Relaxed surfaces of Sr3O3La4 (I4/mmm)

Miller indices refer to the conventional cell with roughly a = 3.7 Å, c = 36.7 Å. A slab's termination, or an adsorbate's site, needn't be the most stable one. Unless it was free, the lattice is the bulk crystal's, which may come from another functional.

A (001) slab with La4Sr2O2 beyond the crystal's formula (8 La, 5 O and 5 Sr atoms, net moment 2.4 μB), relaxed in r2SCAN+rVV10:
18
Lattice="3.6856 0 0 0 3.6856 0 0 0 47.0032" pbc="T T F"
Sr 0 0 7.563
O 1.843 1.843 8
La 1.843 1.843 10.368
La 0 0 13.077
La 1.843 1.843 15.671
La 0 0 18.299
O 0 0 20.931
Sr 1.843 1.843 20.979
Sr 0 0 23.502
O 1.843 1.843 23.502
Sr 1.843 1.843 26.024
O 0 0 26.072
La 0 0 28.704
La 1.843 1.843 31.332
La 0 0 33.926
La 1.843 1.843 36.635
O 1.843 1.843 39.003
Sr 0 0 39.441

A (001) slab with La8Sr4O2 beyond the crystal's formula (16 La, 8 O and 10 Sr atoms, net moment 3.7 μB), relaxed in r2SCAN+rVV10:
34
Lattice="3.6856 0 0 0 7.3712 0 0 0 47.0032" pbc="T T F"
Sr 0 3.843 7.419
Sr 0 7.214 7.419
O 1.843 5.528 7.803
La 1.843 5.528 10.334
La 1.843 1.843 10.523
La 0 3.732 13.071
La 0 7.325 13.071
La 1.843 1.843 15.649
La 1.843 5.528 15.695
La 0 0.006 18.301
La 0 3.68 18.301
O 0 0.001 20.93
O 0 3.684 20.93
Sr 1.843 1.843 20.981
Sr 1.843 5.528 20.977
Sr 0 0 23.502
O 1.843 1.843 23.503
Sr 0 3.686 23.502
O 1.843 5.528 23.5
Sr 1.843 1.843 26.026
Sr 1.843 5.528 26.023
O 0 3.687 26.073
O 0 7.37 26.073
La 0 3.691 28.702
La 0 7.365 28.702
La 1.843 1.843 31.308
La 1.843 5.528 31.355
La 0 0.046 33.932
La 0 3.639 33.932
La 1.843 5.528 36.48
La 1.843 1.843 36.669
O 1.843 1.843 39.2
Sr 0 0.158 39.584
Sr 0 3.528 39.584

A (001) slab with La8Sr4O2 beyond the crystal's formula (16 La, 8 O and 10 Sr atoms, net moment 4.3 μB), relaxed in r2SCAN+rVV10:
34
Lattice="3.6856 0 0 0 7.3712 0 0 0 52.0528" pbc="T T F"
Sr 0 5.567 9.46
Sr 1.843 1.642 9.875
O 0 0.274 10.524
La 0 7.366 12.837
La 0 3.712 12.996
La 1.843 1.829 15.579
La 1.843 5.552 15.598
La 0 0.004 18.201
La 0 3.685 18.179
La 1.843 1.843 20.825
La 1.843 5.527 20.822
Sr 0 -0.001 23.504
O 1.843 1.843 23.454
Sr 0 3.686 23.504
O 1.843 5.528 23.455
O 0 0 26.026
Sr 1.843 1.843 26.026
O 0 3.686 26.027
Sr 1.843 5.528 26.026
Sr 0 0 28.549
Sr 0 3.686 28.549
O 1.843 1.842 28.599
O 1.843 5.529 28.598
La 1.843 1.843 31.228
La 1.843 5.529 31.23
La 0 0 33.874
La 0 3.682 33.852
La 1.843 1.857 36.474
La 1.843 5.505 36.455
La 0 7.345 39.057
La 0 3.69 39.215
O 0 3.412 41.528
Sr 1.843 2.044 42.178
Sr 0 5.49 42.593

A (001) slab with Sr6O4 beyond the crystal's formula (8 La, 10 O and 12 Sr atoms, net moment 0.8 μB), relaxed in r2SCAN+rVV10:
30
Lattice="3.6856 0 0 0 7.3712 0 0 0 38.984" pbc="T T F"
Sr 1.843 1.686 7.726
Sr 1.843 5.679 7.729
O 0 7.367 7.9
O 1.843 1.838 10.275
O 1.843 5.539 10.28
Sr 0 3.684 10.386
Sr 0 7.37 10.389
O 0 0.002 12.93
Sr 1.843 1.848 12.89
O 0 3.686 12.862
Sr 1.843 5.524 12.888
La 0 3.688 15.597
La 0 7.369 15.576
La 1.843 1.843 18.202
La 1.843 5.529 18.204
La 0 0 20.78
La 0 3.686 20.782
La 1.843 1.84 23.387
La 1.843 5.53 23.408
Sr 0 0.005 26.096
O 1.843 1.842 26.122
Sr 0 3.681 26.094
O 1.843 5.526 26.054
Sr 1.843 1.844 28.598
Sr 1.843 5.529 28.595
O 0 3.69 28.709
O 0 7.36 28.704
O 1.843 5.532 31.084
Sr 0 3.843 31.258
Sr 0 7.22 31.255

A (001) slab with Sr3O3 beyond the crystal's formula (4 La, 6 O and 6 Sr atoms, net moment 1.2 μB), relaxed in r2SCAN+rVV10:
16
Lattice="3.6856 0 0 0 3.6856 0 0 0 38.984" pbc="T T F"
Sr 1.843 1.843 7.773
O 0 0 7.937
Sr 0 0 10.337
O 1.843 1.843 10.372
Sr 1.843 1.843 12.865
O 0 0 13.009
La 0 0 15.555
La 1.843 1.843 18.2
La 0 0 20.784
La 1.843 1.843 23.429
O 1.843 1.843 25.975
Sr 0 0 26.119
O 0 0 28.612
Sr 1.843 1.843 28.647
O 1.843 1.843 31.047
Sr 0 0 31.211

A (001) slab with SrO beyond the crystal's formula (4 La, 4 O and 4 Sr atoms, net moment 1.3 μB), relaxed in r2SCAN+rVV10:
12
Lattice="3.6856 0 0 0 3.6856 0 0 0 33.8464" pbc="T T F"
Sr 0 0 7.763
O 1.843 1.843 7.942
Sr 1.843 1.843 10.326
O 0 0 10.423
La 0 0 12.986
La 1.843 1.843 15.629
La 0 0 18.217
La 1.843 1.843 20.861
O 1.843 1.843 23.423
Sr 0 0 23.521
O 0 0 25.904
Sr 1.843 1.843 26.084

A (001) slab with La8Sr2O2 beyond the crystal's formula (16 La, 8 O and 8 Sr atoms, net moment 3 μB), relaxed in r2SCAN+rVV10:
32
Lattice="3.6856 0 0 0 7.3712 0 0 0 47.0032" pbc="T T F"
Sr 0 6.513 7.489
O 1.843 7.271 8.77
La 1.843 1.886 9.92
La 1.843 5.615 10.627
La 0 3.559 13.049
La 0 0.121 13.077
La 1.843 5.504 15.609
La 1.843 1.873 15.754
La 0 3.709 18.299
La 0 7.346 18.29
O 0 3.691 20.935
O 0 7.367 20.929
Sr 1.843 1.843 20.968
Sr 1.843 5.529 20.987
Sr 0 0 23.502
O 1.843 1.841 23.495
Sr 0 3.686 23.502
O 1.843 5.53 23.508
Sr 1.843 1.842 26.016
Sr 1.843 5.528 26.035
O 0 0.004 26.074
O 0 3.681 26.068
La 0 0.025 28.714
La 0 3.662 28.704
La 1.843 5.498 31.249
La 1.843 1.867 31.395
La 0 7.251 33.926
La 0 3.812 33.954
La 1.843 1.756 36.376
La 1.843 5.486 37.083
O 1.843 0.1 38.233
Sr 0 0.858 39.514

A (001) slab with La4Sr2 beyond the crystal's formula (8 La, 3 O and 5 Sr atoms, net moment 1.1 μB), relaxed in r2SCAN+rVV10:
16
Lattice="3.6856 0 0 0 3.6856 0 0 0 47.0032" pbc="T T F"
Sr 0 0 7.26
La 1.843 1.843 10.444
La 0 0 13.056
La 1.843 1.843 15.671
La 0 0 18.3
O 0 0 20.93
Sr 1.843 1.843 20.978
Sr 0 0 23.502
O 1.843 1.843 23.502
Sr 1.843 1.843 26.025
O 0 0 26.073
La 0 0 28.703
La 1.843 1.843 31.332
La 0 0 33.948
La 1.843 1.843 36.559
Sr 0 0 39.743

A (001) slab with La8Sr8O2 beyond the crystal's formula (16 La, 8 O and 14 Sr atoms, net moment 3 μB), relaxed in r2SCAN+rVV10:
38
Lattice="3.6856 0 0 0 7.3712 0 0 0 52.0528" pbc="T T F"
Sr 0 3.863 6.492
Sr 0 7.194 6.492
O 1.843 5.528 6.859
Sr 1.843 5.528 9.531
Sr 1.843 1.843 9.808
La 0 3.722 12.975
La 0 7.335 12.975
La 1.843 1.843 15.569
La 1.843 5.528 15.587
La 0 0.007 18.196
La 0 3.678 18.196
La 1.843 1.843 20.822
La 1.843 5.528 20.819
Sr 0 0 23.502
O 1.843 1.843 23.454
Sr 0 3.686 23.502
O 1.843 5.528 23.454
O 0 0 26.026
Sr 1.843 1.843 26.026
O 0 3.685 26.026
Sr 1.843 5.528 26.026
Sr 0 0 28.551
O 1.843 1.843 28.599
Sr 0 3.686 28.551
O 1.843 5.528 28.599
La 1.843 1.843 31.231
La 1.843 5.528 31.234
La 0 0.007 33.857
La 0 3.678 33.857
La 1.843 1.843 36.484
La 1.843 5.528 36.466
La 0 3.722 39.078
La 0 7.335 39.078
Sr 1.843 1.843 42.245
Sr 1.843 5.528 42.521
O 1.843 5.528 45.194
Sr 0 3.863 45.561
Sr 0 7.194 45.561
